Relaxed structures from a DFT study of N on O's site in amorphous In-Ga-Zn oxide (In:Ga:Zn = 1:3:2)

They can include metastable forms and reference structures, such as a clean host or a free molecule. Learned potentials proposed many of the starting structures, and made any amorphous part.

A periodic cell (Ga36In12NO95Zn24, charge -1), relaxed in HSE06:
168
Lattice="12.9185 0 0 0 12.9185 0 0 0 12.9185" pbc="T T T"
O 2.445 2.253 0.027
O 10.72 11.705 0.226
Ga 10.368 4.792 0.304
O 2.118 5.166 0.389
Zn 4.784 8.8 0.482
O 6.647 3.145 0.637
Zn 6.458 1.3 0.681
O 4.71 10.926 0.676
O 7.135 12.35 0.671
Zn 7.404 6.332 0.76
Ga 11.084 1.807 0.879
O 1.304 7.877 0.893
N 11.478 3.578 1.101
O 0.603 10.786 1.153
In 2.656 11.345 1.179
O 9.162 5.686 1.349
O 11.483 8.098 1.251
O 12.561 0.729 1.371
O 5.502 5.582 1.431
O 8.593 9.825 1.381
Ga 12.1 11.895 1.418
In 9.028 12.064 1.386
Zn 1.396 1.61 1.655
Ga 5.762 11.972 1.907
O 9.752 1.066 1.952
Ga 5.625 3.894 2.027
Ga 0.016 7.333 2.091
O 2.538 0.156 2.31
O 4.616 8.366 2.328
Zn 10.296 9.226 2.275
In 2.242 4.763 2.44
O 7.238 7.373 2.38
O 5.954 0.817 2.587
O 3.969 3.367 2.723
Ga 12.248 3.959 2.723
O 1.022 3.153 2.769
O 0.14 5.676 2.813
Ga 5.348 6.784 2.825
Zn 7.195 9.21 2.793
O 11.434 10.825 2.89
O 2.582 10.238 2.954
Zn 8.95 6.479 3.115
Zn 2.809 8.212 3.231
O 5.988 10.732 3.205
O 3.248 6.242 3.437
Zn 0.608 10.29 3.414
O 8.711 11.645 3.416
O 6.705 3.661 3.517
O 0.617 8.335 3.537
Zn 10.017 1.79 3.804
O 9.867 8.104 3.779
Ga 6.7 1.832 3.958
O 11.058 3.513 4.119
Zn 4.21 10.314 4.128
Ga 2.403 12.702 4.111
Ga 10.329 11.579 4.218
Ga 3.715 2.633 4.411
O 5.928 6.345 4.514
O 11.085 0.238 4.62
Zn 7.266 11.229 4.625
O 0.789 11.903 4.595
O 8.298 1.597 4.745
O 8.809 5.351 4.75
O 3.921 12.044 4.836
O 2.356 1.458 4.867
O 7.385 9.199 4.92
Ga 7.017 4.907 4.966
O 3.896 8.653 5.031
Zn 0.018 7.329 5.057
O 5.3 1.921 5.2
Ga 9.168 8.815 5.293
Ga 10.46 4.722 5.415
Zn 3.237 5.713 5.371
O 3.067 3.841 5.624
Ga 12.578 12.902 5.649
O 9.96 10.49 5.657
O 11.674 6.071 5.885
In 5.761 8.06 5.883
O 1.535 6.609 6.135
O 6.728 12.255 6.103
Zn 4.759 0.12 6.192
O 12.628 8.862 6.353
Zn 8.035 0.825 6.499
O 12.743 1.53 6.538
O 6.274 4.297 6.503
In 1.825 2.415 6.721
O 4.212 6.678 6.786
In 2.739 8.164 6.809
O 9.441 7.953 6.866
O 2.298 10.203 6.997
Ga 5.453 2.765 7.12
O 10.344 3.861 7.051
O 9.752 0.311 7.204
Zn 0.29 5.506 7.202
O 6.913 6.934 7.196
O 3.892 1.618 7.33
Ga 0.525 10.159 7.349
O 12.448 11.758 7.295
O 5.486 9.653 7.367
In 11.373 7.837 7.63
Ga 6.405 11.221 7.619
In 10.131 11.256 7.627
In 10.852 1.974 7.665
O 6.845 1.705 7.821
O 0.794 3.82 7.842
In 5.475 5.759 8.106
O 4.851 12.209 8.132
Ga 8.263 7.521 8.217
O 8.075 11.043 8.34
O 4.876 3.847 8.623
Zn 10.526 5.008 8.643
O 10.717 9.538 8.643
In 3.835 10.365 8.61
O 1.64 1.388 8.708
O 12.16 6.302 8.713
Zn 0.194 0.059 8.779
Ga 3.39 0.604 8.835
O 3.03 8.432 8.93
O 9.116 6.168 9.149
O 0.36 9.443 9.108
O 12.005 1.555 9.366
O 9.294 2.218 9.394
Ga 0.373 2.939 9.414
O 2.587 11.891 9.429
Ga 7.568 1.651 9.51
O 7.723 8.386 9.748
O 5.418 6.842 9.913
O 11.53 3.972 9.976
O 10.28 11.638 10.009
Ga 1.633 8.463 10.082
Ga 11.727 10.154 10.06
Ga 8.459 11.508 10.08
Ga 4.863 3.14 10.28
O 5.213 10.224 10.345
O 7.318 0.029 10.366
O 3.906 1.555 10.359
Ga 6.005 8.536 10.409
O 12.787 11.776 10.498
O 6.672 2.852 10.67
Zn 12.684 5.559 10.655
Ga 10.388 2.756 10.764
O 1.114 3.929 10.77
Zn 8.32 6.695 10.805
Ga 1.643 11.437 10.922
O 1.213 6.939 11.003
Zn 11.184 12.641 11.416
O 4.123 4.253 11.503
O 1.86 9.714 11.475
O 11.813 9.108 11.58
O 7.866 10.706 11.589
Zn 5.011 6.028 11.659
In 5.96 11.698 11.713
O 9.29 3.83 11.93
O 7.037 5.616 11.89
O 10.787 1.464 11.99
Ga 7.463 3.835 12.037
Ga 3.402 0.984 12.082
Ga 2.375 3.849 12.054
O 11.371 5.986 12.122
O 9.154 7.825 12.187
O 3.877 7.436 12.346
O 6.412 8.487 12.327
O 2.347 12.417 12.281
Ga 10.948 7.715 12.423
O 5.066 0.481 12.537
Ga 2.193 6.867 12.581
Ga 8.086 9.229 12.616
Zn 0.411 9.334 12.808
